Relaxed structures from a DFT study of these cases:
- an inhibitor layer of (dimethylamino)trimethylsilane (bound by SiMe3(NMe2) + H* → SiC3H9* + C2H7N) on Ge(100)-(2×1), with one H on each dimer atom
- a full inhibitor layer of (dimethylamino)trimethylsilane (bound by SiMe3(NMe2) + H* → SiC3H9* + C2H7N) on Ge(100)-(2×1), with one H on each dimer atom

They can include metastable forms and reference structures, such as a clean host or a free molecule. Learned potentials proposed many of the starting structures, and made any amorphous part.

A slab (C9Ge56H48Si3), relaxed in r2SCAN+rVV10 with the first 32 atoms held:
116
Lattice="11.3135 0 0 0 11.3135 0 0 0 27.5" pbc="T T F"
H 3.677 0.849 6.007
H 9.331 0.846 6
H 4.808 1.98 6.007
H 10.467 1.982 6
H 0.846 3.674 6
H 6.505 3.677 6.007
H 1.982 4.811 6
H 7.637 4.808 6.007
H 3.674 6.503 6
H 9.334 6.505 6.007
H 4.811 7.639 6
H 10.465 7.637 6.007
H 0.849 9.334 6.007
H 6.503 9.331 6
H 1.98 10.465 6.007
H 7.639 10.467 6
Ge 2.828 0 6.937
Ge 8.485 0 6.937
Ge 0 2.828 6.937
Ge 5.657 2.828 6.937
Ge 2.828 5.657 6.937
Ge 8.485 5.657 6.937
Ge 0 8.485 6.937
Ge 5.657 8.485 6.937
Ge 1.414 1.414 8.352
Ge 7.071 1.414 8.352
Ge 4.243 4.243 8.352
Ge 9.899 4.243 8.352
Ge 1.414 7.071 8.352
Ge 7.071 7.071 8.352
Ge 4.243 9.899 8.352
Ge 9.899 9.899 8.352
Ge 11.292 0.021 9.758
Ge 8.508 2.807 9.762
Ge 2.803 2.854 9.758
Ge 0.025 5.631 9.752
Ge 5.635 5.678 9.758
Ge 2.85 8.462 9.761
Ge 8.464 8.506 9.759
Ge 5.675 11.295 9.752
Ge 4.24 1.416 11.078
Ge 7.069 4.243 11.087
Ge 9.907 7.064 11.077
Ge 1.414 9.901 11.087
Ge 7.065 9.905 11.244
Ge 9.907 1.416 11.257
Ge 1.411 4.246 11.257
Ge 4.241 7.063 11.257
Ge 2.827 0.01 12.444
Ge 5.647 2.83 12.444
Ge 8.495 5.652 12.441
Ge 0.005 8.475 12.441
Ge 8.477 0.005 12.701
Ge 0.011 2.826 12.726
Ge 2.831 5.645 12.726
Ge 5.651 8.493 12.701
Ge 1.533 1.351 14.024
Ge 6.998 1.517 13.992
Ge 4.306 4.123 14.024
Ge 9.807 4.309 14.015
Ge 7.156 7.001 13.974
Ge 1.349 7.164 14.015
Ge 9.969 9.814 13.973
Ge 4.14 9.972 13.993
Ge 5.143 0.514 15.233
Ge 6.21 5.121 15.198
Ge 10.775 6.196 15.238
Ge 0.535 10.761 15.197
Ge 7.958 3.349 15.314
Ge 9.008 7.962 15.251
Ge 2.308 9.013 15.315
Ge 3.369 2.288 15.391
H 5.581 0.077 16.649
H 0.181 3.233 16.586
H 2.423 5.476 16.587
H 0.116 11.065 16.65
H 5.907 5.539 16.651
H 11.144 5.827 16.687
H 8.634 8.336 16.701
H 9.796 1.06 17.366
H 0.503 1.726 17.45
H 3.931 5.153 17.448
H 4.592 7.174 17.36
C 0.684 2.801 17.456
Si 2.52 3.137 17.49
C 2.856 4.973 17.455
H 8.172 0.428 17.614
H 5.227 8.795 17.616
Si 8.099 2.882 17.651
Si 2.772 8.871 17.652
H 5.755 2.057 17.769
H 3.6 11.214 17.774
C 8.877 1.203 17.93
C 4.451 8.091 17.929
H 9.882 4.61 18.094
H 1.044 7.088 18.1
C 6.35 2.792 18.312
H 5.839 3.754 18.256
C 2.863 10.618 18.314
H 1.901 11.13 18.254
H 0.224 3.211 18.359
H 2.448 5.433 18.359
C 8.931 4.312 18.533
H 8.266 5.179 18.5
C 1.342 8.04 18.535
H 0.474 8.705 18.498
H 9.098 1.044 18.991
H 4.61 7.863 18.988
H 3.938 1.722 19.065
C 3.171 2.487 19.136
H 6.374 2.488 19.363
H 3.162 10.594 19.367
H 9.098 4.061 19.586
H 1.593 7.878 19.589
H 2.338 2.067 19.705
H 3.588 3.321 19.705
